Relaxed point defects in AlSbO4 (P-421m)

Each is one defect in a periodic cell, named by the atoms that it adds and removes. Nearby atoms may have rearranged, and its site needn't be the most stable one. Unless it was free, the lattice is the bulk crystal's, which may come from another functional.

Al in place of one O atom (Al25O95Sb24, charge -1), loosely relaxed in r2SCAN:
144
Lattice="9.0327 0 0 0 9.0327 0 0 0 18.0541" pbc="T T T"
O 5.861 3.611 0.649
O 3.164 0.927 0.663
O 7.689 0.929 0.656
O 1.345 3.616 0.665
O 3.168 5.445 0.676
O 7.686 5.441 0.652
O 1.346 8.13 0.664
O 5.869 8.132 0.658
Al 0.001 2.272 0.779
Al 4.514 2.265 0.784
Al 4.519 6.786 0.795
Al 9.031 6.788 0.786
Sb 2.259 0.009 2.097
Sb 6.778 0.011 2.087
Sb 2.253 4.524 2.105
Sb 6.773 4.526 2.076
O 0.863 1.404 2.238
O 5.379 1.403 2.237
O 3.653 3.13 2.24
O 8.168 3.132 2.236
O 0.861 5.924 2.246
O 5.378 5.919 2.248
O 8.174 7.651 2.247
O 3.656 7.649 2.253
Al 0.001 2.268 3.631
Al 4.516 2.268 3.632
O 3.176 0.913 3.701
O 7.686 0.91 3.684
O 1.345 3.621 3.69
O 5.86 3.623 3.674
O 3.169 5.45 3.702
O 7.69 5.453 3.678
Al 0.009 6.787 3.652
Al 4.512 6.778 3.653
O 1.355 8.119 3.701
O 5.856 8.111 3.687
Sb 6.776 4.543 5.112
Sb 6.769 9.018 5.127
Sb 2.257 0.007 5.153
O 0.86 1.381 5.163
O 5.382 1.393 5.162
O 3.664 3.131 5.165
O 8.14 3.121 5.169
Sb 2.264 4.531 5.155
O 0.864 5.926 5.204
O 5.358 5.92 5.211
O 3.644 7.646 5.239
O 8.175 7.633 5.209
Al 4.538 2.28 6.514
Al 9.022 2.251 6.509
O 1.312 3.572 6.6
Al 0.023 6.774 6.58
Al 4.481 6.756 6.59
O 7.748 0.85 6.658
O 5.86 3.683 6.666
O 7.66 5.482 6.715
O 5.877 8.082 6.727
O 3.159 0.913 6.756
O 3.108 5.428 6.797
O 1.361 8.118 6.752
O 5.562 1.427 7.882
O 3.807 3.132 8
O 0.763 1.357 8.061
O 8.08 3.126 8.061
O 0.8 5.961 8.142
Sb 6.812 0.017 8.18
Sb 6.749 4.556 8.177
O 5.357 5.978 8.206
O 8.15 7.655 8.213
Sb 2.181 0.063 8.253
Sb 2.184 4.316 8.275
O 3.657 7.766 8.288
Sb 4.701 2.168 9.597
Sb 9.004 2.405 9.708
Sb 9.021 6.727 9.729
O 7.61 0.91 9.79
O 5.94 3.778 9.788
O 7.652 5.357 9.811
Sb 4.525 6.818 9.796
O 1.38 8.074 9.818
O 5.911 8.228 9.821
O 3.142 5.488 9.94
O 2.674 0.977 10.015
O 3.564 3.281 11.348
O 0.907 5.833 11.278
O 5.438 5.913 11.312
O 3.635 7.723 11.336
O 8.151 7.676 11.27
Al 6.785 0.004 11.442
O 7.903 3.102 11.404
Al 6.742 4.534 11.419
Al 2.13 8.739 11.412
O 0.762 1.122 11.526
O 5.538 1.345 11.519
Al 2.223 2.144 11.491
Al 2.421 4.809 11.492
O 1.388 3.465 12.413
O 3.029 1.009 12.658
O 7.607 5.394 12.803
O 5.971 8.128 12.834
O 7.601 0.766 12.911
Sb 8.824 2.231 12.91
Sb 4.655 2.287 12.924
O 5.87 3.777 12.865
O 3.128 5.458 12.946
Sb 8.993 6.736 12.891
Sb 4.568 6.824 12.926
O 1.428 8.047 12.885
O 0.896 1.4 14.309
O 3.576 3.168 14.304
O 0.887 5.767 14.307
O 3.637 7.783 14.332
O 5.41 1.321 14.395
O 8.113 3.239 14.364
Al 6.746 4.561 14.421
O 5.426 5.901 14.383
O 8.132 7.66 14.355
Al 2.197 9.031 14.429
Al 6.789 9.013 14.428
Al 2.351 4.598 14.512
O 3.079 0.886 15.78
O 7.658 0.881 15.786
O 1.43 3.669 15.79
O 5.882 3.664 15.784
O 3.144 5.44 15.849
O 7.62 5.389 15.802
O 1.385 8.154 15.792
O 5.938 8.188 15.813
Sb 0.021 2.277 15.968
Sb 4.493 2.262 15.98
Sb 4.534 6.831 15.993
Sb 9.026 6.759 15.974
Al 2.247 0.012 17.3
Al 6.793 0.024 17.296
Al 2.263 4.535 17.326
Al 6.762 4.524 17.288
O 0.918 1.355 17.382
O 5.421 1.351 17.38
O 3.594 3.189 17.388
O 8.125 3.19 17.369
O 0.915 5.861 17.384
O 5.427 5.88 17.392
O 3.602 7.726 17.395
O 8.128 7.699 17.38

Al in place of one O atom (Al25O95Sb24, charge -3), loosely relaxed in r2SCAN:
144
Lattice="9.0327 0 0 0 9.0327 0 0 0 18.0541" pbc="T T T"
O 7.696 5.434 0.645
O 3.177 0.913 0.654
O 7.693 0.914 0.658
O 1.354 3.602 0.654
O 5.86 3.613 0.65
O 3.186 5.422 0.666
O 1.352 8.129 0.655
O 5.865 8.129 0.654
Al 0.006 2.259 0.784
Al 4.52 2.261 0.78
Al 0.004 6.784 0.783
Al 4.52 6.779 0.79
Sb 2.263 0.008 2.087
Sb 6.77 0.006 2.087
Sb 2.255 4.514 2.09
Sb 6.78 4.531 2.072
O 0.864 1.402 2.232
O 5.371 1.397 2.235
O 3.646 3.114 2.229
O 8.169 3.125 2.219
O 0.866 5.92 2.22
O 5.381 5.925 2.233
O 3.656 7.643 2.241
O 8.17 7.647 2.222
Al 4.509 2.27 3.648
Al 9.018 2.265 3.63
O 5.838 3.611 3.638
O 7.669 5.438 3.641
Al 0.003 6.785 3.616
O 3.181 0.922 3.685
O 7.655 0.92 3.662
O 1.349 3.608 3.664
O 3.181 5.426 3.662
Al 4.508 6.77 3.655
O 1.363 8.138 3.662
O 5.836 8.124 3.678
Sb 2.261 0.019 5.139
Sb 6.745 0.002 5.129
O 0.835 1.369 5.147
O 8.127 3.094 5.109
Sb 2.257 4.534 5.127
Sb 6.743 4.512 5.095
O 0.902 5.968 5.096
O 8.187 7.699 5.11
O 5.371 1.419 5.197
O 3.67 3.142 5.178
O 5.325 5.911 5.183
O 3.628 7.631 5.209
O 7.717 5.495 6.447
Al 8.988 2.256 6.498
O 1.308 3.549 6.544
Al 0.005 6.805 6.46
Al 4.547 2.334 6.582
Al 4.453 6.733 6.596
O 3.189 0.935 6.714
O 7.635 0.927 6.657
O 5.888 3.671 6.699
O 3.105 5.371 6.744
O 5.806 8.143 6.707
O 1.37 8.157 6.681
O 0.827 5.989 7.901
O 8.141 7.731 7.942
O 8.136 3.001 7.983
O 0.847 1.355 8.082
O 3.738 3.098 8.141
Sb 2.243 0.038 8.212
Sb 6.781 0.016 8.195
O 5.396 1.377 8.2
Sb 2.036 4.406 8.231
Sb 6.956 4.68 8.17
O 5.18 5.952 8.157
O 3.627 7.711 8.21
Sb 8.955 6.778 9.624
Sb 0.03 2.347 9.68
Sb 4.521 2.289 9.738
O 7.643 0.842 9.809
O 3.119 0.93 9.822
Sb 4.474 6.781 9.754
O 5.937 8.14 9.814
O 1.49 8.223 9.814
O 5.861 3.616 9.913
O 3.109 5.423 9.98
O 7.931 4.937 10.475
O 5.413 1.345 11.303
O 3.551 3.168 11.303
O 5.431 5.893 11.315
O 3.635 7.704 11.323
O 0.885 1.174 11.408
Al 6.498 4.393 11.412
Al 2.273 9.028 11.403
Al 6.776 9.021 11.431
Al 2.541 4.681 11.549
O 8.088 7.733 11.489
O 1.036 5.828 11.57
O 7.956 2.971 11.705
Al 8.913 4.486 11.851
O 1.276 3.646 12.629
O 3.146 0.837 12.828
O 7.582 0.733 12.937
Sb 0.015 1.953 12.949
Sb 4.486 2.229 12.884
O 5.786 3.706 12.902
O 7.757 5.322 12.95
Sb 4.573 6.815 12.91
O 1.49 8.195 12.896
O 5.874 8.214 12.851
O 3.238 5.37 12.986
Sb 0.018 6.97 12.961
O 3.525 3.133 14.335
O 8.18 3.097 14.347
Al 6.742 0.008 14.446
O 1.005 1.313 14.438
O 5.42 1.364 14.355
Al 6.806 4.488 14.434
O 0.937 5.893 14.354
O 5.512 5.908 14.363
O 3.639 7.678 14.377
Al 2.328 9.003 14.436
Al 2.311 4.581 14.492
O 8.097 7.695 14.454
O 3.158 0.838 15.821
O 7.642 0.88 15.814
O 1.399 3.688 15.806
O 5.91 3.654 15.796
O 7.676 5.339 15.819
O 3.168 5.386 15.844
O 1.424 8.146 15.813
O 5.908 8.2 15.829
Sb 0.005 2.28 15.986
Sb 4.516 2.259 15.965
Sb 0.023 6.753 15.996
Sb 4.555 6.783 15.985
Al 6.791 0.017 17.3
Al 2.276 4.518 17.315
Al 6.784 4.514 17.295
Al 2.269 9.024 17.296
O 0.928 1.352 17.382
O 5.44 1.362 17.386
O 3.602 3.171 17.378
O 8.12 3.174 17.402
O 0.939 5.858 17.409
O 5.457 5.863 17.392
O 3.616 7.679 17.395
O 8.129 7.685 17.388

Al in place of one Sb atom (Al25O96Sb23, charge -2), loosely relaxed in r2SCAN:
144
Lattice="9.0327 0 0 0 9.0327 0 0 0 18.0541" pbc="T T T"
O 3.167 0.916 0.674
O 7.687 0.913 0.675
O 1.345 3.604 0.675
O 5.866 3.601 0.674
O 3.169 5.428 0.678
O 7.689 5.425 0.674
O 1.342 8.124 0.674
O 5.863 8.122 0.678
Al -0.001 2.259 0.756
Al 4.516 2.258 0.773
Al 0 6.775 0.773
Al 4.516 6.775 0.77
Sb 2.257 0.002 2.101
Sb 6.776 0.002 2.105
Sb 2.257 4.515 2.105
Sb 6.776 4.515 2.102
O 0.861 1.397 2.276
O 5.378 1.396 2.274
O 3.654 3.121 2.274
O 8.171 3.12 2.277
O 0.862 5.912 2.274
O 5.379 5.912 2.274
O 3.653 7.638 2.274
O 8.17 7.637 2.274
O 3.172 0.912 3.737
O 7.683 0.909 3.743
Al -0.001 2.258 3.693
Al 4.516 2.258 3.676
O 1.348 3.606 3.743
O 5.861 3.604 3.737
O 3.173 5.431 3.741
O 7.686 5.43 3.737
Al 0 6.774 3.676
Al 4.516 6.775 3.68
O 1.346 8.119 3.737
O 5.861 8.119 3.742
Sb 2.254 0.004 5.189
Sb 2.262 4.521 5.198
Sb 6.778 4.512 5.189
Sb 6.77 9.029 5.201
O 0.862 1.396 5.282
O 5.377 1.393 5.263
O 3.655 3.123 5.263
O 8.171 3.12 5.282
O 0.865 5.913 5.263
O 5.379 5.911 5.274
O 3.653 7.638 5.274
O 8.167 7.636 5.263
Al 4.516 2.258 6.631
Al 0 6.775 6.631
Al 0 2.258 6.711
Al 4.516 6.774 6.656
O 3.172 0.909 6.778
O 7.689 0.915 6.769
O 1.344 3.602 6.769
O 5.86 3.607 6.778
O 3.149 5.408 6.814
O 7.683 5.431 6.778
O 1.35 8.119 6.778
O 5.882 8.14 6.815
O 5.378 1.411 8.223
O 3.655 3.105 8.222
O 0.846 5.912 8.222
O 5.393 5.897 8.227
O 8.186 7.636 8.223
O 3.639 7.652 8.226
Sb 2.204 0.053 8.276
Sb 6.828 0.054 8.304
O 0.84 1.418 8.278
O 8.193 3.098 8.278
Sb 2.204 4.462 8.305
Sb 6.827 4.463 8.274
O 3.146 0.843 9.828
O 7.661 0.888 9.836
Al 0 2.258 9.805
Sb 4.516 2.258 9.794
O 1.37 3.629 9.837
O 5.886 3.673 9.828
O 3.116 5.375 9.819
O 7.617 5.405 9.828
Sb 0.001 6.775 9.794
Sb 4.515 6.775 9.783
O 1.415 8.144 9.828
O 5.916 8.174 9.818
O 0.897 1.361 11.215
O 8.135 3.155 11.215
O 5.425 1.352 11.274
O 3.607 3.164 11.274
O 0.905 5.865 11.275
O 5.431 5.859 11.267
O 3.601 7.69 11.267
O 8.126 7.684 11.274
Al 6.808 0.034 11.398
Al 2.202 0.055 11.423
Al 2.224 4.483 11.399
Al 6.83 4.461 11.423
O 3.126 0.865 12.792
O 7.629 0.855 12.798
Sb 0.001 2.258 12.758
O 1.403 3.661 12.799
O 5.906 3.651 12.791
O 3.12 5.378 12.77
O 7.64 5.385 12.791
O 1.393 8.165 12.792
O 5.913 8.171 12.77
Sb 4.515 2.258 12.87
Sb 0 6.775 12.87
Sb 4.516 6.775 12.857
O 5.425 1.342 14.322
O 0.903 1.355 14.278
O 3.608 3.174 14.322
O 8.129 3.162 14.277
O 0.915 5.866 14.322
O 5.432 5.859 14.313
O 3.601 7.69 14.313
O 8.117 7.683 14.322
Al 2.247 0.012 14.368
Al 6.777 0.003 14.361
Al 2.255 4.514 14.361
Al 6.786 4.505 14.368
O 3.116 0.867 15.777
O 7.633 0.859 15.774
O 5.916 3.65 15.776
O 1.399 3.657 15.774
O 3.12 5.378 15.776
O 7.641 5.375 15.776
O 1.391 8.175 15.777
O 5.912 8.171 15.775
Sb 0 2.258 15.905
Sb 4.516 2.258 15.95
Sb 4.516 6.775 15.939
Sb 0 6.775 15.95
Al 2.253 0.005 17.268
Al 6.776 0.002 17.268
Al 2.256 4.515 17.268
Al 6.779 4.511 17.268
O 5.427 1.345 17.379
O 0.908 1.35 17.356
O 3.605 3.172 17.379
O 8.125 3.166 17.356
O 0.913 5.864 17.379
O 5.429 5.862 17.373
O 3.603 7.688 17.374
O 8.119 7.686 17.379

Sb in place of one O atom (Al24O95Sb25, charge +1), loosely relaxed in r2SCAN:
144
Lattice="9.0327 0 0 0 9.0327 0 0 0 18.0541" pbc="T T T"
O 3.17 0.928 0.688
O 7.701 0.933 0.672
O 1.35 3.614 0.676
O 5.855 3.622 0.675
O 3.178 5.443 0.687
O 7.688 5.448 0.678
O 1.344 8.124 0.684
O 5.876 8.136 0.674
Al 0.012 2.27 0.816
Al 4.516 2.27 0.819
Al 4.529 6.791 0.828
Al 9.028 6.787 0.817
Sb 2.261 0.011 2.112
Sb 6.782 0.019 2.102
Sb 2.26 4.528 2.11
Sb 6.776 4.528 2.105
O 0.867 1.405 2.268
O 5.387 1.41 2.267
O 3.654 3.136 2.267
O 8.172 3.137 2.262
O 0.865 5.92 2.265
O 5.387 5.926 2.271
O 3.658 7.655 2.272
O 8.173 7.655 2.265
O 3.179 0.932 3.708
O 7.692 0.933 3.708
Al 0 2.272 3.658
Al 4.521 2.272 3.661
O 1.345 3.612 3.705
O 5.859 3.616 3.708
O 3.179 5.449 3.706
O 7.691 5.447 3.706
Al 0.001 6.787 3.657
Al 4.523 6.793 3.664
O 1.347 8.127 3.708
O 5.863 8.135 3.708
Sb 2.262 0.016 5.138
Sb 6.777 0.016 5.143
Sb 2.263 4.531 5.135
Sb 6.773 4.534 5.14
O 0.867 1.403 5.217
O 5.386 1.409 5.229
O 3.654 3.14 5.226
O 8.165 3.143 5.223
O 0.867 5.919 5.218
O 5.384 5.929 5.228
O 3.655 7.66 5.225
O 8.168 7.658 5.22
Al 0.004 2.27 6.56
Al 4.518 2.273 6.574
Al 4.521 6.8 6.573
Al 9.032 6.788 6.559
O 3.171 0.932 6.727
O 7.698 0.946 6.726
O 1.337 3.603 6.708
O 5.853 3.626 6.735
O 3.173 5.442 6.727
O 7.681 5.459 6.726
O 1.34 8.128 6.717
O 5.874 8.145 6.742
O 0.833 5.904 8.145
O 3.674 7.651 8.145
Sb 2.252 0.005 8.184
Sb 6.786 0.053 8.209
O 0.863 1.423 8.183
O 5.388 1.44 8.173
O 3.626 3.125 8.188
O 8.173 3.152 8.174
Sb 2.235 4.52 8.176
Sb 6.772 4.545 8.2
O 5.379 5.936 8.175
O 8.179 7.689 8.18
Sb 9.015 2.302 9.745
Sb 4.53 6.815 9.733
Sb 9.027 6.785 9.733
O 3.222 0.778 9.769
O 7.585 0.92 9.843
Sb 4.508 2.274 9.762
O 1.389 3.731 9.835
O 5.891 3.686 9.809
O 3.135 5.414 9.761
O 7.581 5.416 9.807
O 1.505 8.076 9.761
O 5.906 8.218 9.821
O 1.015 1.174 10.97
O 8.107 3.286 11.248
O 5.386 1.362 11.333
O 3.51 3.186 11.317
Al 6.664 4.495 11.344
Al 2.407 4.688 11.264
O 0.942 5.929 11.333
O 5.401 5.858 11.299
O 3.572 7.622 11.333
O 8.078 7.707 11.288
Al 2.412 9.017 11.274
Al 6.651 8.997 11.396
O 7.507 0.698 12.833
O 3.045 0.885 12.802
O 5.865 3.699 12.815
O 3.082 5.322 12.839
O 7.72 5.28 12.777
O 5.849 8.127 12.816
O 1.254 8.394 12.759
Sb 0.308 1.193 12.863
Sb 4.481 2.287 12.891
Sb 0.217 3.801 12.912
Sb 4.514 6.736 12.893
Sb 8.972 6.873 12.87
O 5.376 1.359 14.34
O 3.537 3.175 14.344
O 0.911 5.88 14.272
O 3.579 7.637 14.333
Al 6.686 0.006 14.425
O 8.064 3.226 14.361
O 5.409 5.853 14.361
O 8.106 7.717 14.362
Al 6.655 4.492 14.48
Al 2.443 4.649 14.542
O 1.003 1.167 14.646
Al 2.395 8.99 14.576
O 1.362 3.706 15.694
O 7.603 0.909 15.77
O 5.873 3.654 15.837
O 7.612 5.402 15.779
O 1.463 8.059 15.842
O 5.902 8.197 15.809
O 3.204 0.813 15.887
O 3.158 5.436 15.899
Sb 4.519 2.251 16.016
Sb 9.016 2.275 16.011
Sb 4.549 6.816 16.034
Sb 9.02 6.766 16.008
Al 6.785 0.035 17.323
Al 6.773 4.536 17.334
O 0.921 1.363 17.4
O 5.447 1.365 17.421
O 3.569 3.179 17.384
O 8.121 3.209 17.4
Al 2.263 4.543 17.358
O 0.895 5.836 17.402
O 5.456 5.877 17.412
O 3.622 7.704 17.437
O 8.121 7.717 17.388
Al 2.26 9.026 17.361

Sb in place of one O atom (Al24O95Sb25, charge +5), loosely relaxed in r2SCAN:
144
Lattice="9.0327 0 0 0 9.0327 0 0 0 18.0541" pbc="T T T"
O 1.468 7.993 0.553
O 7.594 0.819 0.653
O 3.161 0.935 0.692
O 5.9 3.54 0.672
O 7.629 5.396 0.691
O 3.092 5.592 0.651
O 5.877 8.087 0.702
Al 8.792 2.048 0.841
Al 4.594 2.205 0.799
Al 4.676 6.757 0.85
Al 8.838 6.76 0.827
Sb 6.763 4.464 2.146
Sb 2.287 8.989 2.125
O 0.856 1.356 2.175
O 8.227 3.103 2.222
O 3.642 3.183 2.197
Sb 2.344 4.644 2.233
O 0.836 5.885 2.212
Sb 6.729 9.001 2.172
O 5.354 1.383 2.279
O 5.356 5.852 2.295
O 3.689 7.616 2.262
O 8.174 7.643 2.276
O 3.146 0.918 3.701
O 7.683 0.907 3.71
Al 0.024 2.241 3.688
Al 4.507 2.241 3.714
O 1.377 3.61 3.7
O 5.87 3.566 3.728
O 7.688 5.399 3.711
Al 4.543 6.777 3.737
Al 9.01 6.766 3.718
O 1.358 8.093 3.698
O 5.87 8.101 3.747
O 3.174 5.466 3.792
Sb 6.785 0.003 5.206
O 0.867 1.385 5.228
O 3.648 3.114 5.246
O 8.188 3.114 5.237
Sb 2.24 4.49 5.24
Sb 6.782 4.5 5.196
O 0.856 5.89 5.248
O 8.174 7.633 5.248
Sb 2.261 9.021 5.186
O 5.371 1.375 5.252
O 5.386 5.894 5.26
O 3.663 7.642 5.257
Al 4.516 2.243 6.631
Al 9.031 2.241 6.624
Al 4.521 6.765 6.635
Al 9.03 6.764 6.631
O 3.158 0.905 6.774
O 7.687 0.904 6.781
O 1.347 3.583 6.799
O 5.87 3.587 6.775
O 3.161 5.413 6.789
O 7.685 5.412 6.78
O 1.35 8.11 6.769
O 5.874 8.111 6.778
O 0.853 1.378 8.228
O 5.373 1.381 8.23
O 3.661 3.11 8.234
O 8.173 3.105 8.228
O 0.859 5.898 8.23
O 5.372 5.897 8.229
O 3.661 7.624 8.228
O 8.176 7.626 8.227
Sb 2.26 4.504 8.288
Sb 6.773 4.5 8.267
Sb 2.257 9.019 8.264
Sb 6.773 9.019 8.269
O 3.112 0.849 9.835
O 7.626 0.849 9.838
Sb 4.516 2.242 9.793
Sb 9.029 2.242 9.786
O 1.399 3.636 9.845
O 5.919 3.638 9.839
O 3.113 5.369 9.849
O 7.628 5.364 9.837
Sb 4.517 6.76 9.787
Sb 9.031 6.76 9.786
O 1.403 8.152 9.835
O 5.919 8.155 9.838
O 0.911 1.319 11.281
O 5.403 1.332 11.296
O 3.597 3.166 11.287
O 8.137 3.152 11.291
O 0.906 5.838 11.283
O 5.41 5.843 11.289
O 3.607 7.679 11.283
O 8.134 7.672 11.288
Al 2.247 4.495 11.443
Al 6.776 4.498 11.427
Al 2.26 9.016 11.43
Al 6.769 9.022 11.42
O 3.096 0.87 12.832
O 7.632 0.852 12.803
Sb 0.02 2.219 12.849
O 1.402 3.624 12.847
O 5.909 3.628 12.807
O 3.089 5.388 12.839
O 7.635 5.364 12.818
Sb 0.009 6.745 12.846
Sb 4.503 6.768 12.846
O 1.418 8.13 12.834
O 5.914 8.139 12.803
Sb 4.486 2.269 12.86
O 5.417 1.316 14.304
O 8.104 3.131 14.316
Al 6.759 4.467 14.337
O 5.399 5.787 14.307
O 8.127 7.713 14.301
Al 6.749 9.015 14.309
O 0.854 1.251 14.372
O 3.638 3.218 14.384
Al 2.27 4.574 14.383
O 0.86 5.854 14.378
O 3.646 7.676 14.355
Al 2.287 8.991 14.363
O 1.351 3.565 15.718
O 7.576 0.797 15.826
O 3.092 0.89 15.776
O 5.961 3.594 15.824
O 7.568 5.343 15.795
O 5.963 8.129 15.773
Sb 4.587 2.206 15.891
Sb 8.884 2.172 15.869
O 2.991 5.562 15.942
Sb 4.649 6.727 15.886
Sb 8.854 6.78 15.882
O 1.472 8.001 15.981
Al 2.327 0.213 17.281
Al 6.742 4.492 17.309
O 3.691 7.719 17.344
Al 6.701 8.971 17.297
O 5.391 1.285 17.372
O 0.982 1.529 17.411
O 3.648 3.106 17.376
O 8.257 3.197 17.421
O 0.77 5.775 17.381
O 5.415 5.83 17.402
Al 2.282 6.669 17.403
O 8.09 7.662 17.4
Sb 1.828 3.78 17.584

Sb in place of one O atom (Al24O95Sb25, charge -1), loosely relaxed in r2SCAN:
144
Lattice="9.0327 0 0 0 9.0327 0 0 0 18.0541" pbc="T T T"
O 3.157 0.917 0.67
O 7.676 0.918 0.662
O 1.339 3.6 0.66
O 5.85 3.597 0.65
O 3.161 5.437 0.678
O 7.673 5.43 0.657
O 1.336 8.115 0.666
O 5.856 8.121 0.658
Al 4.503 2.257 0.782
Al 9.022 2.261 0.78
Al 4.51 6.775 0.798
Al 9.019 6.773 0.792
Sb 2.239 4.51 2.093
Sb 6.758 4.513 2.073
Sb 2.245 9.026 2.091
Sb 6.761 9.028 2.085
O 0.846 1.385 2.238
O 5.363 1.388 2.24
O 3.636 3.116 2.235
O 8.149 3.116 2.233
O 0.843 5.905 2.247
O 8.154 7.633 2.25
O 5.364 5.905 2.251
O 3.642 7.634 2.254
Al 9.008 2.248 3.621
Al 4.492 2.253 3.626
Al 9.018 6.764 3.647
O 3.163 0.895 3.689
O 7.659 0.891 3.687
O 1.323 3.597 3.675
O 5.83 3.6 3.663
O 3.15 5.426 3.693
O 7.663 5.431 3.681
Al 4.491 6.758 3.654
O 1.333 8.099 3.686
O 5.829 8.097 3.688
O 3.632 3.102 5.146
O 8.109 3.086 5.146
Sb 2.236 4.505 5.135
Sb 6.742 4.507 5.103
Sb 2.241 9.017 5.127
Sb 6.74 8.997 5.129
O 0.826 1.344 5.151
O 5.365 1.378 5.192
O 0.835 5.901 5.185
O 5.335 5.896 5.217
O 3.615 7.61 5.22
O 8.144 7.618 5.206
Al 8.996 2.214 6.487
Al 4.481 2.263 6.512
O 1.271 3.545 6.569
Al 4.427 6.72 6.593
Al 9.027 6.746 6.562
O 7.674 0.835 6.688
O 3.151 0.855 6.72
O 5.819 3.658 6.667
O 7.644 5.468 6.687
O 1.318 8.077 6.694
O 5.818 8.071 6.729
O 3.075 5.385 6.767
O 8.003 3.079 7.927
O 3.763 3.108 7.968
O 0.793 1.331 8.064
O 5.436 1.369 8.064
Sb 6.751 4.557 8.148
O 0.781 5.975 8.134
Sb 2.117 4.309 8.231
O 5.351 5.923 8.224
O 3.615 7.601 8.207
O 8.106 7.623 8.208
Sb 2.172 8.99 8.187
Sb 6.752 8.99 8.19
Sb 4.668 2.288 9.623
Sb 8.846 2.403 9.613
Sb 9.001 6.737 9.741
O 2.988 0.634 9.813
O 7.568 0.861 9.771
O 6.063 3.694 9.775
O 7.667 5.34 9.801
Sb 4.502 6.786 9.799
O 1.338 8.075 9.815
O 5.861 8.204 9.82
O 3.118 5.463 9.969
Sb 2.318 2.485 10.983
O 0.906 5.879 11.313
O 5.465 5.91 11.324
O 8.139 7.699 11.279
Al 6.807 0.049 11.436
O 5.609 1.447 11.41
O 3.632 7.677 11.362
Al 2.191 8.798 11.391
O 0.817 1.133 11.45
O 8.023 3.164 11.452
Al 6.81 4.557 11.472
Al 2.469 5.002 11.623
O 3.827 3.679 11.723
O 3.115 1.188 12.363
O 1.461 3.599 12.651
O 7.641 5.459 12.832
O 5.983 8.198 12.822
O 7.651 0.813 12.894
Sb 8.936 2.247 12.924
Sb 4.714 2.368 12.918
O 6.035 3.757 12.938
Sb 9.016 6.805 12.913
O 1.47 8.125 12.896
Sb 4.614 6.866 12.95
O 3.084 5.649 13.088
O 0.957 1.374 14.322
O 0.873 5.814 14.346
O 3.687 7.866 14.345
Al 6.809 0.016 14.427
O 5.404 1.312 14.365
O 3.627 3.175 14.354
O 8.183 3.233 14.387
Al 6.797 4.555 14.445
O 5.456 5.917 14.395
O 8.149 7.707 14.379
Al 2.335 4.581 14.507
Al 2.176 8.977 14.515
O 3.078 0.883 15.805
O 7.663 0.899 15.793
O 1.439 3.67 15.809
O 5.912 3.651 15.795
O 7.623 5.388 15.826
O 1.384 8.132 15.849
O 5.95 8.196 15.812
O 3.139 5.448 15.852
Sb 0.034 2.283 15.983
Sb 4.494 2.268 15.981
Sb 4.54 6.834 16.003
Sb 9.019 6.751 15.996
Al 2.251 0.008 17.322
Al 6.79 0.022 17.296
Al 2.267 4.534 17.325
Al 6.757 4.509 17.295
O 0.912 1.342 17.393
O 5.416 1.342 17.379
O 3.597 3.185 17.396
O 8.126 3.183 17.383
O 0.905 5.849 17.403
O 5.425 5.872 17.397
O 3.604 7.721 17.406
O 8.118 7.695 17.393
